Relaxed structures from a DFT study of these cases:
- an O vacancy with added H near the interface of amorphous HfO2 on amorphous InGaZn4O7
- an O vacancy near the interface of amorphous HfO2 on amorphous InGaZn4O7

They can include metastable forms and reference structures, such as a clean host or a free molecule. Learned potentials proposed many of the starting structures, and made any amorphous part.

A periodic cell (Ga11HHf40In11O156Zn44, charge +2, net moment 1 μB), relaxed in r2SCAN:
263
Lattice="11 0 0 0 11 0 0 0 26.5684" pbc="T T T"
O 4.392 8.618 0.111
O 10.965 7.144 0.538
O 2.978 6.46 0.596
In 1.491 2.533 0.872
O 6.75 8.984 0.938
O 9.705 9.515 0.86
Zn 0.129 10.816 1.045
Zn 7.332 7.133 1.121
O 6.159 5.576 1.306
O 1.88 9.994 1.293
Zn 2.854 8.368 1.401
Zn 5.896 1.813 1.494
O 1.281 4.501 1.457
In 7.976 10.512 1.615
O 5.175 10.994 1.553
O 10.862 1.582 2.009
Zn 4.395 5.997 1.951
Zn 3.309 0.049 2.133
Zn 10.16 7.92 2.172
O 7.791 1.446 2.317
O 2.627 1.848 2.487
Zn 5.517 9.134 2.539
O 8.911 4.129 2.625
O 5.415 3.252 2.663
Zn 6.942 4.388 2.651
Ga 9.297 2.364 2.758
O 8.415 7.256 2.773
O 4.199 7.794 2.829
Zn 1.435 5.158 3.226
O 3.419 5.408 3.586
O 0.086 6.496 3.632
O 7.028 9.947 3.598
Zn 0.968 1.818 3.727
In 3.706 3.212 3.768
O 10.251 9.16 3.893
O 3.96 10.515 3.98
In 9.05 5.692 4.095
Zn 5.742 0.209 4.387
O 1.683 3.512 4.437
Zn 8.195 8.665 4.446
O 9.943 1.853 4.491
Ga 3.595 7.042 4.55
O 2.161 8.328 4.539
O 7.107 4.852 4.588
Zn 10.114 10.92 4.702
Ga 0.38 7.931 4.76
O 4.965 1.995 5.043
O 1.255 0.273 5.086
Ga 2.71 9.996 5.158
Zn 6.342 3.297 5.309
O 8.264 7.167 5.653
O 5.028 7.364 5.655
O 10.029 4.912 5.844
Zn 1.008 4.632 5.931
Zn 6.499 6.116 6.005
Zn 9.518 3.026 6.076
O 8.882 10.356 6.096
O 2.316 6.057 6.249
O 5.966 10.808 6.4
O 0.075 7.899 6.568
Ga 1.161 1.288 6.657
O 7.71 2.366 6.652
O 5.265 4.458 6.731
Zn 5.349 8.943 6.702
Zn 4.637 1.266 6.795
Ga 7.661 0.462 6.904
O 0.399 2.914 6.937
O 3.239 9.436 6.879
In 9.462 6.506 7.29
Zn 10.149 9.497 7.346
O 2.826 1.08 7.441
Zn 3.649 5.228 7.394
Zn 1.975 7.608 7.522
O 0.158 0.159 7.732
O 7.608 5.431 7.895
In 6.479 3.6 8.218
O 6.355 8.301 8.302
Ga 2.614 10.385 8.465
O 5.191 1.962 8.582
O 7.709 0.243 8.731
Zn 0.565 3.77 8.732
O 10.684 5.503 8.72
O 3.546 6.804 8.783
O 9.422 8.303 8.756
O 2.549 4.045 8.864
O 1.518 8.944 8.933
Zn 3.254 2.264 9.244
Zn 4.624 8.317 9.364
Ga 0.181 0.821 9.458
In 6.707 6.37 9.5
Zn 5.766 0.412 9.572
O 4.166 10.197 9.598
O 10.517 2.47 9.82
In 7.741 9.253 9.762
O 1.978 0.689 9.861
O 5.39 4.728 9.981
In 10.957 8.822 10.334
Zn 8.327 1.22 10.406
In 3.283 5.429 10.357
Ga 10.244 5.842 10.435
O 10.063 10.756 10.407
O 8.391 6.114 10.832
O 6.056 7.885 10.779
O 6.907 10.842 11.062
O 3.898 2.003 11.181
O 7.334 2.848 11.221
O 0.49 6.988 11.203
Zn 5.4 3.272 11.359
O 8.925 8.737 11.508
In 3.253 10.9 11.522
O 10.327 4.477 11.711
Zn 10.604 2.547 11.79
Zn 8.351 4.442 11.765
O 2.236 4.564 11.979
O 1.535 9.737 12.034
O 3.679 6.753 12.051
Zn 2.449 2.659 12.335
Zn 2.117 7.928 12.265
Zn 9.421 10.417 12.309
Ga 5.17 7.753 12.398
O 9.122 1.32 12.478
O 4.618 9.516 12.537
Zn 8.279 7.314 12.594
Zn 0.642 5.522 12.886
Zn 6.318 10.505 12.864
O 0.847 1.767 13.02
Ga 7.687 2.255 13.068
O 5.042 3.872 13.241
O 6.45 6.879 13.434
O 6.254 1.345 13.634
Zn 3.352 5.038 13.587
O 3.503 0.605 13.653
O 8.054 3.97 13.698
Zn 1.006 10.769 13.815
O 9.464 6.553 13.933
O 1.513 7.107 13.882
O 10.161 9.778 13.985
Zn 6.332 4.946 14.102
O 7.164 9.38 14.207
O 2.768 3.084 14.326
Zn 10.796 7.915 14.395
Zn 3.835 9.875 14.43
Hf 4.553 2.098 14.516
O 0.19 4.561 14.503
O 4.409 8.118 14.942
Hf 0.832 2.682 14.995
O 2.004 9.549 15.127
Hf 9.345 4.969 15.239
O 3.193 5.624 15.429
Hf 6.453 7.76 15.427
Hf 8.721 9.98 15.433
O 0.72 0.782 15.621
O 9.735 2.893 15.676
O 7.227 5.668 15.673
Hf 2.484 7.499 15.758
O 5.036 3.752 16.038
O 8.359 8.142 16.192
O 7.899 0.615 16.285
O 4.963 1.189 16.255
O 0.534 7.6 16.276
H 5.368 3.052 16.627
O 10.212 9.751 16.708
O 1.721 3.228 16.766
O 6.01 9.408 16.819
Hf 1.226 10.282 16.977
Hf 3.222 4.542 17.13
O 9.594 5.753 17.09
O 5.457 6.855 17.06
Hf 9.017 2.095 17.36
O 2.894 8.823 17.394
Hf 6.141 0.352 17.561
Hf 6.565 5.172 17.591
Hf 10.043 7.811 17.577
O 7.596 3.452 17.689
O 2.14 0.669 18.038
O 2.571 6.168 18.021
Hf 4.71 8.417 18.091
O 10.447 0.872 18.264
O 10.354 3.404 18.338
Hf 1.074 2.24 18.541
O 4.863 4.46 18.468
O 7.803 0.809 18.824
O 0.349 9.267 18.767
O 7.699 6.111 18.909
O 8.692 8.805 18.911
O 5.035 10.234 18.897
O 0.041 6.634 19.132
O 2.403 3.796 19.154
Hf 9.54 5.078 19.219
O 5.386 1.75 19.285
Hf 9.477 10.626 19.621
O 5.625 7.661 19.787
Hf 1.772 5.701 19.952
Hf 4.288 3.368 20.118
O 8.65 3.646 20.435
Hf 7.704 7.776 20.355
O 0.795 2.013 20.539
O 2.719 7.543 20.523
Hf 1.222 8.951 20.497
Hf 4.482 0.128 20.562
Hf 7.265 2.071 20.585
O 2.528 10.452 20.57
O 10.991 4.674 20.727
O 9.093 1.174 20.918
O 9.007 6.449 21.007
O 5.973 3.633 21.121
O 10.969 10.473 21.086
O 3.473 1.792 21.205
O 3.5 5.044 21.155
O 8.443 9.587 21.29
O 6.268 0.53 21.46
Hf 10.2 2.79 21.529
Hf 4.677 7.451 21.633
O 4.736 9.543 21.841
Hf 1.701 0.807 21.945
O 0.001 8.078 22.048
O 6.714 8.067 22.177
O 1.367 5.98 22.317
Hf 10.217 5.939 22.521
O 5.721 5.966 22.555
O 7.645 2.523 22.705
Hf 6.586 10.066 22.82
O 1.673 3.207 22.905
Hf 9.915 9.963 22.862
O 10.893 1.195 22.965
O 1.721 9.77 22.994
Hf 6.499 4.182 23.067
Hf 2.866 4.682 23.094
O 10.246 3.969 23.178
O 3.568 7.391 23.322
O 8.24 5.522 23.489
Hf 1.53 7.748 23.485
O 4.578 3.55 23.646
O 8.29 10.944 23.579
O 8.836 8.344 23.788
O 2.437 1.017 23.851
Hf 7.127 7.143 24.114
O 5.713 0.605 24.245
Hf 0.509 2.49 24.54
O 10.926 6.76 24.467
O 6.025 8.914 24.532
Hf 7.722 1.545 24.697
O 10.831 9.701 24.727
O 2.433 5.737 24.787
Hf 4.072 1.947 24.907
Zn 9.125 4.184 24.927
O 7.193 3.611 25.027
O 9.53 2.123 25.102
Hf 1.885 10.451 25.08
O 5.611 6.095 25.181
O 2.151 8.424 25.302
Hf 3.932 7.178 25.428
O 2.388 2.983 25.592
O 10.965 4.161 25.708
Hf 9.851 8.155 25.658
O 3.681 0.098 25.842
O 8.18 7.071 25.919
O 0.813 0.929 26.042
Hf 5.55 10.212 26.119
O 7.29 0.39 26.329
Zn 5.916 4.43 26.298
O 5.129 2.633 26.429
Hf 1.105 5.671 26.395

A periodic cell (Ga11HHf40In11O156Zn44, charge +1), relaxed in r2SCAN:
263
Lattice="11 0 0 0 11 0 0 0 26.5684" pbc="T T T"
O 4.371 8.568 0.125
O 10.941 7.088 0.532
O 2.94 6.426 0.634
O 9.711 9.465 0.848
In 1.504 2.452 0.856
O 6.754 8.93 0.916
Zn 0.162 10.743 1.037
Zn 7.341 7.073 1.114
O 6.167 5.52 1.33
Zn 2.847 8.323 1.443
Zn 5.889 1.752 1.461
O 1.264 4.424 1.457
O 1.843 9.915 1.523
O 5.155 10.934 1.547
In 7.982 10.467 1.582
O 10.865 1.531 2.013
Zn 4.405 5.971 1.966
Zn 10.165 7.889 2.17
Zn 3.311 10.997 2.193
O 7.8 1.398 2.304
O 2.625 1.81 2.499
Zn 5.538 9.083 2.52
O 5.383 3.207 2.598
O 8.889 4.081 2.673
Zn 6.913 4.324 2.711
Ga 9.301 2.318 2.766
O 8.422 7.216 2.779
O 4.22 7.759 2.866
Zn 1.443 5.11 3.219
O 3.425 5.375 3.603
O 7.037 9.911 3.584
Zn 0.976 1.788 3.733
O 0.103 6.457 3.651
In 3.728 3.174 3.768
O 10.257 9.12 3.901
O 3.962 10.534 4.049
In 9.039 5.663 4.118
Zn 5.766 0.187 4.384
O 9.957 1.83 4.509
O 1.703 3.476 4.457
Zn 8.21 8.646 4.456
O 7.087 4.828 4.636
Ga 3.603 7 4.594
O 2.178 8.302 4.58
Zn 10.142 10.888 4.705
Ga 0.393 7.901 4.774
O 1.238 0.244 5.132
O 5.021 2.016 5.051
Ga 2.709 9.976 5.204
Zn 6.371 3.31 5.502
O 8.277 7.15 5.673
O 5.04 7.317 5.697
Zn 1.038 4.624 5.946
O 10.045 4.901 5.859
Zn 9.549 3.013 6.11
Zn 6.525 6.087 6.099
O 8.901 10.331 6.089
O 2.354 6.038 6.282
O 5.982 10.784 6.382
O 0.084 7.899 6.588
Ga 1.151 1.291 6.69
O 7.76 2.35 6.73
Zn 5.34 8.921 6.725
Zn 4.654 1.254 6.781
Ga 7.679 0.435 6.901
O 5.346 4.437 6.91
O 3.249 9.409 6.919
O 0.436 2.941 6.983
In 9.475 6.507 7.313
O 2.835 1.058 7.411
Zn 10.184 9.521 7.38
Zn 3.697 5.246 7.469
Zn 1.978 7.602 7.59
O 0.078 0.249 7.787
O 7.649 5.441 7.949
O 6.332 8.269 8.313
O 5.207 1.937 8.544
In 6.559 3.576 8.465
Ga 2.639 10.398 8.498
O 7.702 0.172 8.706
O 10.72 5.549 8.729
Zn 0.651 3.842 8.785
O 3.533 6.816 8.836
O 9.419 8.364 8.795
O 2.616 4.102 8.906
O 1.453 9.015 8.933
Zn 3.31 2.312 9.225
Zn 4.618 8.307 9.436
Zn 5.798 0.408 9.543
Ga 0.227 0.919 9.512
In 6.707 6.407 9.531
O 4.196 10.203 9.602
O 2.032 0.731 9.84
In 7.72 9.266 9.793
O 10.698 2.585 9.945
O 5.443 4.789 10.091
Zn 8.32 1.247 10.407
O 7.417 2.976 10.398
Ga 10.263 5.901 10.445
In 10.897 8.966 10.385
In 3.411 5.41 10.466
O 10.037 10.967 10.516
O 8.41 6.131 10.819
O 6.153 7.985 10.817
O 3.925 2.139 11.113
O 6.958 10.899 11.059
O 0.471 7.096 11.169
In 3.34 0.042 11.536
Zn 8.378 4.255 11.517
Zn 5.638 3.043 11.552
O 8.967 8.868 11.558
O 10.379 4.545 11.721
Zn 10.571 2.6 11.935
O 3.735 7.024 11.876
O 1.546 9.87 11.928
Zn 2.132 8.041 12.042
O 2.3 4.665 12.105
Ga 5.186 8.006 12.435
Zn 9.234 10.625 12.372
Zn 2.596 2.693 12.488
Zn 8.265 7.332 12.492
O 4.684 9.758 12.545
O 8.969 1.558 12.694
Zn 0.657 5.642 12.875
Zn 6.316 10.822 12.903
O 0.861 1.845 13.193
O 6.208 1.767 13.154
O 5.007 4.113 13.203
O 8.078 4.255 13.422
O 6.463 7.092 13.439
O 3.595 0.934 13.539
Zn 1.04 10.875 13.604
O 1.481 7.377 13.73
Zn 3.332 5.083 13.773
O 9.539 6.681 13.817
Zn 6.386 5.154 13.921
Ga 7.88 2.448 13.975
O 10.2 10 13.993
O 7.114 9.612 14.246
Zn 10.748 8.094 14.296
O 2.834 3.194 14.439
Hf 4.77 2.405 14.632
O 0.262 4.705 14.566
Zn 4.011 10.391 14.691
O 4.425 8.422 14.835
Hf 0.882 2.875 15.085
Hf 9.33 5.145 15.125
O 1.995 10.066 15.11
H 6.89 2.736 15.227
O 9.481 3.005 15.36
Hf 2.524 7.864 15.444
Hf 8.734 10.054 15.416
O 3.038 5.924 15.503
Hf 6.462 7.854 15.475
O 7.269 5.717 15.591
O 4.963 0.849 15.971
O 4.951 3.936 16.085
O 8.421 8.181 16.074
O 7.871 0.657 16.235
O 0.294 1.307 16.236
O 0.563 7.97 16.155
O 1.875 3.421 16.797
O 5.392 6.778 16.947
O 6.037 9.287 16.931
O 10.086 9.94 16.879
O 9.67 5.867 16.974
Hf 1.145 10.371 17.019
Hf 9.173 2.034 17.198
Hf 3.35 4.753 17.159
O 2.86 8.879 17.238
Hf 6.535 4.96 17.406
Hf 10.124 7.834 17.547
Hf 6.042 0.24 17.55
O 7.783 3.434 17.652
O 2.171 0.683 18.06
O 10.433 3.486 18.074
Hf 4.514 8.15 18.128
Hf 1.09 2.291 18.435
O 2.981 6.353 18.388
O 10.387 0.971 18.525
O 4.937 4.441 18.541
O 0.45 9.215 18.726
O 7.733 0.67 18.775
O 7.657 6.017 18.77
O 4.869 10.095 18.847
O 8.745 8.672 18.906
Hf 9.501 5.016 19.09
O 0.091 6.569 19.055
O 5.339 1.654 19.216
O 2.39 3.861 19.178
Hf 9.387 10.583 19.585
O 5.563 7.53 19.793
Hf 1.78 5.694 20.039
Hf 4.27 3.347 20.096
O 8.656 3.514 20.277
Hf 7.647 7.65 20.26
Hf 4.442 0.053 20.513
Hf 7.236 1.979 20.5
O 0.762 2.06 20.497
Hf 1.183 8.945 20.53
O 2.48 10.447 20.572
O 10.897 4.651 20.701
O 2.658 7.557 20.723
O 9.001 1.069 20.949
O 8.935 6.34 20.936
O 3.456 1.756 21.146
O 5.965 3.531 21.11
O 10.89 10.423 21.058
O 3.542 5.02 21.205
O 8.347 9.508 21.264
O 6.223 0.478 21.433
Hf 10.12 2.72 21.491
Hf 4.661 7.36 21.657
O 4.723 9.464 21.808
Hf 1.671 0.849 21.868
O 10.942 7.972 22.015
O 6.692 7.955 22.144
O 1.351 5.871 22.305
Hf 10.176 5.864 22.446
O 5.711 5.885 22.63
O 7.703 2.487 22.665
Hf 6.591 9.966 22.734
Hf 9.873 9.888 22.829
O 10.883 1.156 22.943
O 1.694 3.133 22.907
O 1.638 9.674 22.925
Hf 6.493 4.088 23.042
Hf 2.88 4.61 23.124
O 10.245 3.896 23.15
O 3.561 7.294 23.358
Hf 1.517 7.66 23.434
O 8.24 5.459 23.463
O 4.575 3.466 23.638
O 8.262 10.876 23.555
O 2.486 0.921 23.757
O 8.799 8.28 23.77
Hf 7.093 7.067 24.103
O 5.693 0.57 24.243
O 10.922 6.71 24.445
Hf 0.47 2.452 24.52
O 6.021 8.867 24.499
Hf 7.706 1.476 24.662
O 10.784 9.66 24.696
O 2.416 5.655 24.818
Hf 4.066 1.853 24.881
Zn 9.099 4.136 24.89
O 7.165 3.548 25.006
Hf 1.847 10.396 24.953
O 9.507 2.065 25.098
O 5.586 6.068 25.241
O 2.129 8.39 25.256
Hf 3.892 7.121 25.455
O 2.353 2.896 25.56
Hf 9.841 8.089 25.622
O 10.929 4.115 25.696
O 3.634 0.005 25.815
O 8.175 6.997 25.904
O 0.814 0.843 26.014
Hf 5.527 10.15 26.091
O 7.261 0.346 26.317
Zn 5.898 4.372 26.307
O 5.095 2.578 26.413
Hf 1.073 5.608 26.404

A periodic cell (Ga11HHf40In11O156Zn44, charge +3), relaxed in r2SCAN:
263
Lattice="11 0 0 0 11 0 0 0 26.5684" pbc="T T T"
O 4.376 8.572 0.186
O 10.97 7.1 0.51
O 2.975 6.429 0.628
O 9.729 9.474 0.824
In 1.486 2.46 0.876
O 6.746 8.955 0.969
Zn 0.188 10.745 1.038
Zn 7.345 7.098 1.108
O 6.178 5.537 1.293
Zn 5.888 1.792 1.491
O 1.271 4.437 1.468
Zn 2.853 8.315 1.482
O 1.856 9.913 1.545
In 8.007 10.482 1.579
O 5.157 10.975 1.563
O 10.859 1.532 2.012
Zn 4.424 5.971 1.98
Zn 3.309 0.008 2.22
Zn 10.182 7.894 2.156
O 7.801 1.422 2.26
O 2.624 1.819 2.51
O 5.379 3.252 2.609
Zn 5.542 9.1 2.586
O 8.896 4.102 2.654
Zn 6.924 4.357 2.685
Ga 9.298 2.338 2.752
O 8.434 7.235 2.768
O 4.233 7.757 2.892
Zn 1.444 5.136 3.224
O 3.423 5.387 3.611
O 0.104 6.492 3.639
O 7.054 9.952 3.6
Zn 0.966 1.802 3.736
In 3.715 3.193 3.77
O 10.241 9.151 3.906
In 9.052 5.678 4.105
O 3.994 10.521 4.054
Zn 5.782 0.22 4.407
Zn 8.21 8.643 4.42
O 9.937 1.851 4.499
O 1.691 3.493 4.455
O 7.098 4.849 4.617
Ga 3.595 7.009 4.608
O 2.175 8.322 4.586
Zn 10.114 10.915 4.711
Ga 0.386 7.935 4.769
O 1.251 0.269 5.122
O 5.013 2.031 5.054
Ga 2.713 9.995 5.197
Zn 6.354 3.338 5.458
O 8.274 7.17 5.662
O 5.03 7.345 5.716
Zn 1.037 4.645 5.934
O 10.047 4.925 5.855
Zn 9.542 3.035 6.091
Zn 6.522 6.116 6.06
O 8.902 10.397 6.135
O 2.357 6.061 6.274
O 5.986 10.824 6.411
O 0.082 7.921 6.588
Ga 1.163 1.31 6.676
Zn 5.355 8.962 6.7
Zn 4.652 1.288 6.796
O 7.749 2.391 6.75
Ga 7.671 0.477 6.95
O 5.348 4.473 6.882
O 3.241 9.446 6.925
O 0.421 2.946 6.963
In 9.473 6.529 7.299
O 2.836 1.105 7.439
Zn 10.169 9.534 7.371
Zn 3.7 5.267 7.453
Zn 1.981 7.643 7.556
O 0.15 0.217 7.781
O 7.649 5.465 7.95
O 6.345 8.322 8.312
In 6.587 3.599 8.397
Ga 2.62 10.43 8.498
O 5.204 1.996 8.554
Zn 0.625 3.857 8.741
O 10.7 5.567 8.734
O 7.678 0.235 8.771
O 3.522 6.865 8.825
O 9.397 8.376 8.792
O 2.589 4.127 8.896
O 1.492 9.008 8.963
Zn 3.289 2.336 9.222
Zn 4.612 8.367 9.368
Ga 0.218 0.906 9.495
In 6.689 6.447 9.499
Zn 5.767 0.489 9.605
O 4.19 10.247 9.609
In 7.7 9.319 9.805
O 2.021 0.754 9.874
O 10.667 2.579 9.885
O 5.357 4.875 10.054
In 10.895 8.932 10.341
O 7.334 3.049 10.415
In 3.304 5.489 10.426
Ga 10.225 5.91 10.441
Zn 8.277 1.319 10.457
O 10.056 10.903 10.472
O 8.371 6.146 10.824
O 6.093 8.001 10.8
O 3.955 2.134 11.119
O 6.908 10.98 11.149
O 0.449 7.087 11.195
Zn 5.517 3.324 11.359
In 3.326 0.021 11.53
Zn 8.34 4.284 11.53
O 8.912 8.858 11.555
O 10.328 4.549 11.721
Zn 10.689 2.634 11.841
O 3.683 6.935 12.038
O 1.549 9.858 11.972
O 2.236 4.654 12.069
Zn 2.1 8.034 12.119
Zn 9.274 10.611 12.303
Ga 5.15 7.996 12.405
O 9.049 1.578 12.481
Zn 2.611 2.712 12.453
Zn 8.2 7.331 12.485
O 4.655 9.743 12.588
Zn 0.607 5.635 12.879
Zn 6.269 10.857 12.983
O 0.879 1.833 13.17
O 4.98 4.027 13.159
O 6.391 7.057 13.44
O 3.655 0.93 13.539
O 8.009 4.231 13.45
Zn 1.004 10.861 13.614
Zn 3.334 5.163 13.67
O 6.447 1.723 13.764
O 9.479 6.664 13.819
O 1.411 7.356 13.793
Ga 8.148 2.402 13.882
Zn 6.305 5.113 13.938
O 10.134 10.01 13.989
Zn 10.679 8.097 14.284
O 7.026 9.556 14.275
O 2.792 3.227 14.421
O 0.17 4.644 14.553
Hf 4.683 2.364 14.66
Zn 3.947 10.386 14.748
O 4.344 8.435 14.935
Hf 0.885 2.873 15.053
Hf 9.259 5.148 15.118
O 1.942 10.102 15.158
O 9.289 2.93 15.299
Hf 8.66 10.03 15.389
O 3.042 5.918 15.468
Hf 2.459 7.861 15.512
Hf 6.408 7.86 15.454
O 7.22 5.711 15.593
O 5.014 3.883 16.035
O 8.398 8.147 16.039
O 7.784 0.685 16.123
O 4.877 0.863 16.069
O 0.146 1.29 16.129
O 0.47 8.092 16.166
H 6.897 2.818 16.762
O 1.817 3.437 16.79
O 6.013 9.264 16.94
O 9.922 10.043 16.947
O 9.643 5.843 16.974
O 5.368 6.766 16.976
Hf 3.345 4.731 17.112
Hf 1.051 10.415 17.062
Hf 9.266 1.786 17.172
O 2.77 8.887 17.315
O 7.529 3.224 17.378
Hf 6.036 0.21 17.549
Hf 6.497 5.104 17.456
Hf 10.047 7.82 17.54
O 2.151 0.775 17.955
O 10.3 3.4 17.999
Hf 4.463 8.159 18.161
O 2.98 6.329 18.311
O 10.547 0.894 18.523
Hf 1.084 2.342 18.485
O 4.929 4.418 18.499
O 7.852 0.67 18.664
O 7.702 5.902 18.802
O 8.632 8.617 18.818
O 0.307 9.234 18.776
O 4.847 10.087 18.842
O 0.121 6.565 19.02
Hf 9.593 5.028 19.125
O 5.399 1.629 19.198
O 2.409 3.876 19.169
Hf 9.458 10.481 19.546
O 5.61 7.541 19.777
Hf 1.821 5.704 20.038
Hf 4.299 3.357 20.105
O 8.676 3.466 20.159
Hf 7.685 7.669 20.325
Hf 4.444 0.07 20.493
Hf 7.274 1.936 20.464
O 0.759 2.098 20.52
Hf 1.223 8.956 20.532
O 2.482 10.487 20.484
O 2.741 7.588 20.607
O 10.941 4.637 20.68
O 9.029 1.004 20.893
O 8.977 6.326 20.949
O 3.464 1.772 21.117
O 6.006 3.496 21.093
O 10.976 10.462 21.083
O 3.601 5.049 21.165
O 8.586 9.382 21.156
O 6.251 0.446 21.401
Hf 10.073 2.699 21.516
Hf 4.7 7.394 21.64
Hf 1.664 0.84 21.849
O 4.644 9.505 21.831
O 0.009 7.996 22.003
O 6.694 8.105 22.168
O 1.4 5.915 22.26
O 5.84 5.921 22.528
Hf 10.226 5.883 22.477
O 7.83 2.524 22.592
Hf 9.844 9.881 22.784
O 10.894 1.205 22.924
O 1.769 9.679 22.89
Hf 6.375 10.079 22.897
O 1.767 3.223 22.955
Hf 6.56 4.102 23.011
O 10.287 3.92 23.134
Hf 2.956 4.692 23.124
O 3.591 7.222 23.319
Hf 1.554 7.688 23.445
O 8.28 5.469 23.492
O 8.206 10.851 23.487
O 4.633 3.505 23.628
O 8.847 8.259 23.745
O 2.45 0.982 23.759
Hf 7.125 7.098 24.076
O 5.679 0.575 24.213
O 10.956 6.713 24.426
Hf 0.542 2.471 24.506
O 5.927 8.835 24.566
O 10.842 9.638 24.631
Hf 7.768 1.466 24.669
O 2.446 5.685 24.827
Hf 4.058 1.916 24.898
Zn 9.144 4.131 24.885
Hf 1.876 10.419 24.936
O 7.204 3.517 24.962
O 9.554 2.051 25.072
O 5.613 6.05 25.174
O 2.209 8.418 25.237
Hf 3.943 7.148 25.462
O 2.393 2.916 25.611
Hf 9.87 8.105 25.612
O 10.968 4.109 25.691
O 3.651 0.039 25.798
O 8.175 7.065 25.895
O 0.839 0.849 26.011
Hf 5.508 10.158 26.178
O 7.296 0.31 26.27
Zn 5.937 4.385 26.267
O 5.152 2.581 26.398
Hf 1.111 5.61 26.413
